Relaxed surfaces of SiS2 (I-4)

Miller indices refer to the conventional cell with roughly a = 5.5 Å, c = 42.1 Å. A slab's termination, or an adsorbate's site, needn't be the most stable one. Unless it was free, the lattice is the bulk crystal's, which may come from another functional.

A (112) slab (48 S and 24 Si atoms), relaxed in r2SCAN with the first 29 atoms held:
72
Lattice="7.6596 0 0 0 21.3938 0 0 0 26.433" pbc="T T F"
S 6.033 5.418 11.047
S 0.018 18.369 11.046
Si 0 6.789 11.184
S 3.812 18.264 11.624
S 5.652 10.078 11.703
S 2.008 10.05 11.857
S 0.037 2.429 12.037
Si 3.83 11.177 11.982
Si 3.83 13.883 12.475
S 3.792 2.323 12.617
S 5.45 15.254 12.686
S 2.21 15.24 12.76
Si 3.83 16.611 12.971
S 0.078 7.576 13.179
S 3.751 7.543 13.362
Si 1.915 8.64 13.467
Si 3.83 19.337 13.467
S 2.209 20.697 13.732
S 5.451 20.703 13.698
S 3.941 12.237 13.828
Si 3.83 0.67 13.963
S 7.548 12.133 14.396
Si 3.83 3.398 14.459
S 5.456 4.772 14.597
S 2.203 4.733 14.815
S 3.847 17.684 14.814
Si 3.83 6.103 14.952
S 7.642 17.578 15.392
S 1.822 9.392 15.471
S 7.034 13.489 6.956
S 7.609 18.96 7.852
S 5.661 10.381 8.024
Si 6.676 12.059 8.427
S 7.565 3.013 8.85
Si 7.378 14.633 8.762
S 1.431 15.851 8.857
S 5.848 16.062 9.027
Si 7.562 17.338 9.205
S 3.898 7.922 9.371
S 7.547 8.267 9.665
Si 7.649 20.049 9.703
S 1.605 0.012 9.882
Si 5.5 8.956 9.857
S 6.021 21.38 9.965
Si 7.636 1.379 10.195
S 7.355 12.964 10.162
S 3.623 12.829 10.625
Si 7.656 4.101 10.695
S 1.628 5.459 10.783
S 3.9 1.736 15.802
Si 0.068 10.529 15.8
S 5.842 9.513 15.975
Si 0.131 13.233 16.228
S 7.501 6.39 16.358
S 1.719 14.647 16.401
S 0.126 1.804 16.543
S 6.148 14.539 16.635
Si 0.075 15.956 16.766
S 3.957 6.93 16.921
Si 5.974 7.677 17.054
Si 0.046 18.718 17.218
S 1.653 20.1 17.529
S 6.093 20.093 17.482
S 0.42 11.627 17.593
Si 0.039 0.084 17.799
Si 7.137 5.569 18.297
Si 7.476 2.822 18.411
S 5.691 3.987 18.413
S 0.117 17.07 18.58
S 1.179 4.421 18.895
S 6.416 7.409 19.163
S 7.568 1.111 19.681

A (100) slab (64 S and 32 Si atoms), relaxed in r2SCAN with the first 32 atoms held:
96
Lattice="5.4161 0 0 0 42.0965 0 0 0 24.5727" pbc="T T F"
Si 0 0 10.932
Si 0 2.771 10.932
Si 0 5.544 10.932
Si 0 8.294 10.932
Si 2.708 10.524 10.932
Si 0 33.803 10.932
Si 0 36.553 10.932
Si 0 39.325 10.932
S 1.229 35.176 12.004
S 4.282 1.386 12.091
S 1.172 4.157 12.051
S 4.297 37.939 12.104
S 1.159 40.711 12.066
S 4.345 6.921 12.161
S 1.344 9.426 12.165
S 3.941 11.623 12.297
S 4.183 32.671 12.276
S 3.78 27.969 12.412
S 1.364 30.474 12.407
S 3.827 16.891 12.468
S 1.549 19.663 12.507
S 3.842 22.434 12.482
S 1.536 25.206 12.521
S 1.48 14.127 12.569
Si 2.708 12.754 13.64
Si 2.708 15.504 13.64
Si 2.708 18.277 13.64
Si 2.708 21.048 13.64
Si 2.708 23.819 13.64
Si 2.708 26.592 13.64
Si 2.708 29.342 13.64
Si 0 31.572 13.64
S 4.015 22.529 6.731
S 1.712 25.28 6.735
S 3.772 28.155 6.683
S 1.851 19.705 6.802
S 4.134 16.94 6.999
S 1.478 30.72 6.974
S 4.265 32.81 7.001
S 1.921 14.135 7.168
Si 2.928 21.175 7.942
Si 2.881 23.943 7.885
Si 2.807 26.716 7.897
Si 2.963 18.413 8.053
Si 2.787 29.463 8.087
Si 3.007 15.666 8.241
Si 5.392 31.672 8.23
Si 2.845 12.982 8.666
S 4.029 25.327 9.002
S 1.765 22.538 9.069
S 1.791 17.068 9.249
S 4.079 19.828 9.161
S 1.698 27.971 9.196
S 4.202 30.314 9.442
S 1.482 11.661 9.557
S 4.073 14.39 9.634
S 1.018 6.932 9.653
S 4.077 9.461 9.674
S 1.261 32.654 9.7
S 1.093 37.944 9.74
S 1.112 1.388 9.753
S 4.257 4.159 9.801
S 4.273 40.714 9.787
S 4.191 35.181 9.867
S 3.933 14.133 14.705
S 1.615 16.896 14.833
S 3.852 19.666 14.786
S 1.596 22.436 14.82
S 3.867 25.208 14.771
S 1.447 11.606 14.872
S 1.69 27.98 14.92
S 4.048 30.509 14.898
S 4.052 35.438 14.939
S 1.226 32.709 15.016
S 3.923 9.265 15.131
S 0.917 38.116 15.323
S 1.01 6.922 15.377
S 4.045 40.877 15.412
S 0.943 1.49 15.503
S 4.095 4.279 15.571
Si 5.28 34.03 15.907
Si 2.732 10.623 16.342
Si 5.117 36.714 16.331
Si 5.337 8.415 16.486
Si 5.161 39.461 16.52
Si 5.196 0.127 16.63
Si 5.243 2.895 16.688
Si 5.317 5.668 16.676
S 0.787 35.183 17.404
S 1.23 9.672 17.599
S 3.859 11.761 17.572
S 3.99 37.989 17.574
S 4.11 1.481 17.841
S 0.997 4.232 17.838
S 0.857 40.753 17.771
S 4.352 7.107 17.89

A (110) slab (48 S and 24 Si atoms), relaxed in r2SCAN with the first 26 atoms held:
72
Lattice="7.6596 0 0 -3.8298 21.0483 0 0 0 25.1166" pbc="T T F"
S 0.078 9.426 10.597
Si 1.915 10.524 10.69
S 3.751 9.426 10.783
S 3.792 4.157 10.985
S -0.111 14.127 10.978
S -0.018 19.663 10.984
S 5.456 6.921 12.494
S 1.822 11.623 12.526
Si 3.83 0 12.605
S 2.209 1.386 12.622
S 5.451 1.386 12.587
Si 3.83 2.771 12.605
Si 3.83 5.544 12.605
Si 3.83 8.294 12.605
Si 0 12.754 12.605
Si 0 15.504 12.605
S -1.62 16.891 12.642
S 1.62 16.891 12.567
Si 0 18.277 12.605
S 2.203 6.921 12.716
S -1.822 11.623 12.683
S 3.867 4.157 14.225
S 0.111 14.127 14.231
S 0.018 19.663 14.226
S 3.908 9.426 14.427
Si -1.915 10.524 14.52
Si -1.722 11.282 6.923
S -0.237 4.3 6.978
S -0.202 9.734 6.956
S 3.65 19.776 7.022
S 3.69 14.134 7.218
S 1.557 7.065 8.365
S 1.514 1.527 8.507
Si 7.559 0.137 8.625
Si -0.103 2.921 8.601
Si -0.076 5.704 8.576
S -2.304 17.014 8.6
Si 3.734 18.403 8.65
S 5.94 1.527 8.69
Si -0.027 8.47 8.676
S 2.121 17.004 8.712
S 5.988 7.109 8.757
Si 3.745 15.622 8.756
S 2.028 11.665 8.886
Si 3.808 12.865 8.931
S -2.093 11.648 9.015
S 0.035 4.321 10.202
S 3.811 19.808 10.255
S 3.822 14.344 10.466
S -0.072 9.397 14.546
S 3.724 14.357 14.888
S 3.762 19.976 15.202
S -0.24 4.602 15.441
S 1.843 11.946 16.207
S 2.063 7.16 16.283
S -2.082 11.588 16.377
Si 3.816 12.832 16.385
S 1.798 1.713 16.534
Si 0.639 8.755 16.476
S -2.092 17.037 16.489
Si 3.937 15.649 16.595
Si 4.009 18.492 16.731
Si 0.225 0.289 16.834
Si 0.24 3.138 16.926
S 2.385 17.099 16.892
Si 0.42 5.977 16.955
S 6.333 1.712 17.256
S -0.841 7.626 17.55
S 1.522 10.405 17.594
S 4.08 14.116 18.088
S -3.338 19.853 18.358
S 0.753 4.523 18.489

A (101) slab (64 S and 32 Si atoms), relaxed in r2SCAN with the first 28 atoms held:
96
Lattice="10.8323 0 0 -2.7081 21.2218 0 0 0 24.4637" pbc="T T F"
S -1.549 19.012 10.343
S 3.867 19.012 10.343
Si 0 7.535 10.454
Si 5.416 7.535 10.454
S 4.282 0.535 10.722
S 9.699 0.535 10.722
Si 2.708 9.747 10.739
Si 8.124 9.747 10.739
S 1.172 3.289 11.036
S 6.588 3.289 11.036
S 4.345 6.017 11.497
S 9.761 6.017 11.497
S 1.344 8.5 11.821
S 6.76 8.5 11.821
S 3.941 10.662 12.232
S 9.357 10.662 12.232
S 1.48 13.112 12.822
S 6.896 13.112 12.822
S -1.589 15.866 13.074
S 3.827 15.866 13.074
S 1.549 18.61 13.466
S 6.965 18.61 13.466
Si 2.708 11.613 13.709
Si 8.124 11.613 13.709
S 1.134 0.14 13.795
S 6.55 0.14 13.795
Si 2.708 14.341 14.06
Si 8.124 14.341 14.06
S -1.031 11.45 7.178
S 1.383 13.836 7.511
S 7.056 13.718 7.567
S -1.641 16.551 7.735
S 3.825 16.566 7.667
S 1.612 19.353 8.02
S 6.992 19.34 8.061
S 1.122 0.847 8.408
S 6.549 0.857 8.41
Si 8.496 12.303 8.425
Si 2.672 15.142 8.688
S 4.251 3.577 8.802
S 9.667 3.578 8.807
Si 8.113 15.033 8.82
Si 2.198 12.558 8.891
S 1.042 6.332 9.031
S 6.436 6.345 9.013
Si 2.714 17.841 9.008
Si 8.093 17.796 9.041
S 4.076 8.846 9.368
S 9.493 8.79 9.391
S 1.34 10.772 9.353
Si 8.137 20.538 9.394
Si 2.728 20.558 9.389
S 7.025 11.053 9.52
Si -0.004 2.06 9.749
Si 5.412 2.067 9.749
S 3.758 13.566 9.77
S -1.504 13.698 9.908
S 6.914 16.338 10.041
S 1.543 16.351 9.994
Si -0.002 4.808 10.1
Si 5.412 4.811 10.093
S 9.68 2.918 14.208
S 4.232 2.852 14.326
Si 2.706 17.084 14.415
Si 8.126 17.091 14.422
S 6.423 5.578 14.491
S 1.107 5.669 14.543
S 3.948 7.956 14.769
S 9.634 8.258 14.799
S 1.511 10.28 14.829
Si 2.728 19.82 14.772
Si 8.12 19.841 14.772
S 6.8 10.362 14.906
S -1.516 12.811 14.984
S 3.922 12.843 14.955
Si 0.008 1.375 15.132
Si 5.444 1.325 15.184
S 1.61 15.561 15.421
S 7.039 15.559 15.431
Si -0.003 4.134 15.532
Si 5.439 4.054 15.61
Si 7.832 8.728 15.632
S -1.569 18.324 15.737
S 3.875 18.297 15.716
Si 5.297 6.779 15.855
Si 0.109 6.857 16.001
S 7.008 21.073 16.111
Si 2.835 9.21 16.221
S 1.64 21.01 16.164
S 6.63 2.528 16.49
S 1.138 2.597 16.468
S 9.777 5.351 16.95
S 4.444 5.258 17.073
S 6.797 7.787 17.142
S 1.3 7.989 17.287
S 3.925 10.141 17.575
